Relaxed surfaces of Na7K (Fm-3m)

Miller indices refer to the conventional cell with roughly a = 11.0 Å. A slab's termination, or an adsorbate's site, needn't be the most stable one. Unless it was free, the lattice is the bulk crystal's, which may come from another functional.

A (111) slab (2 K and 14 Na atoms), relaxed in r2SCAN with the first 8 atoms held:
16
Lattice="7.8024 0 0 -3.9012 6.7571 0 0 0 25.1159" pbc="T T F"
Na 0 0 10.965
Na 3.901 0 10.965
Na -1.951 3.379 10.965
Na 1.951 3.379 10.965
Na 0 2.252 14.151
K 3.901 2.252 14.151
Na -1.951 5.631 14.151
Na 1.951 5.631 14.151
K 0 4.505 6.992
Na 1.954 1.128 8.095
Na 5.848 1.128 8.095
Na 3.901 4.501 8.095
Na 0 4.505 17.078
Na 1.911 1.103 17.329
Na 5.892 1.103 17.329
Na 3.901 4.551 17.329

A (100) slab (3 K and 21 Na atoms), relaxed in r2SCAN with the first 8 atoms held:
24
Lattice="7.8024 0 0 0 7.8024 0 0 0 29.3528" pbc="T T F"
Na 1.951 1.951 13.297
Na 5.852 1.951 13.297
Na 1.951 5.852 13.297
Na 5.852 5.852 13.297
K 0 0 16.056
Na 3.901 0 16.056
Na 0 3.901 16.056
Na 3.901 3.901 16.056
Na 1.882 1.882 7.834
Na 5.921 1.882 7.834
Na 1.882 5.921 7.834
Na 5.921 5.921 7.834
Na 3.901 0 10.534
Na 0 3.901 10.534
K 3.901 3.901 10.531
Na 0 0 10.594
Na 2.044 2.044 18.77
Na 5.759 2.044 18.77
Na 2.044 5.759 18.77
Na 5.759 5.759 18.77
Na 3.901 0 21.131
Na 0 3.901 21.131
Na 0 0 21.2
K 3.901 3.901 22.223

A (311) slab (4 K and 28 Na atoms), relaxed in r2SCAN with the first 12 atoms held:
32
Lattice="7.8024 0 0 -3.9012 12.9388 0 0 0 28.8678" pbc="T T F"
Na 0 3.529 12.77
K 3.901 3.529 12.77
Na -1.951 9.998 12.77
Na 1.951 9.998 12.77
Na 1.951 0.588 14.434
Na 5.852 0.588 14.434
Na 0 7.058 14.434
Na 3.901 7.058 14.434
Na 1.951 4.117 16.097
Na 5.852 4.117 16.097
Na 0 10.586 16.097
K 3.901 10.586 16.097
Na -2.007 12.682 8.135
Na 2.01 12.678 8.135
K 0 9.081 8.666
Na 1.877 3.104 9.448
Na 5.92 3.099 9.443
Na 3.899 9.726 9.71
Na 0.001 12.794 11.139
Na -1.949 6.582 11.189
Na 1.948 6.583 11.193
Na 0 0.178 11.283
Na 0.001 1.328 17.578
Na 3.902 1.283 17.601
Na -1.856 7.488 17.579
Na 1.857 7.486 17.581
Na 3.904 4.834 19.076
Na -1.94 11.536 19.394
Na 1.943 11.541 19.399
K 0 4.466 20.097
Na 3.905 8.362 20.443
Na 0 8.615 20.443

A (110) slab (3 K and 21 Na atoms), relaxed in r2SCAN:
24
Lattice="7.8024 0 0 0 11.0343 0 0 0 27.2636" pbc="T T F"
Na 1.91 2.984 8.164
Na 5.892 2.984 8.164
K 3.901 10.305 8.797
Na 0 5.965 9.631
Na 0 11.03 9.883
Na 3.901 5.628 10.03
Na 2.058 2.538 11.647
Na 5.745 2.538 11.647
Na 1.955 8.407 11.798
Na 5.847 8.407 11.798
Na 0 0.053 13.632
K 0 5.347 13.632
Na 3.901 5.482 13.632
Na 3.901 11.001 13.632
Na 1.955 8.407 15.466
Na 5.847 8.407 15.466
Na 2.058 2.538 15.617
Na 5.745 2.538 15.617
Na 3.901 5.628 17.234
Na 0 11.03 17.38
Na 0 5.965 17.632
K 3.901 10.305 18.467
Na 1.91 2.984 19.1
Na 5.892 2.984 19.1
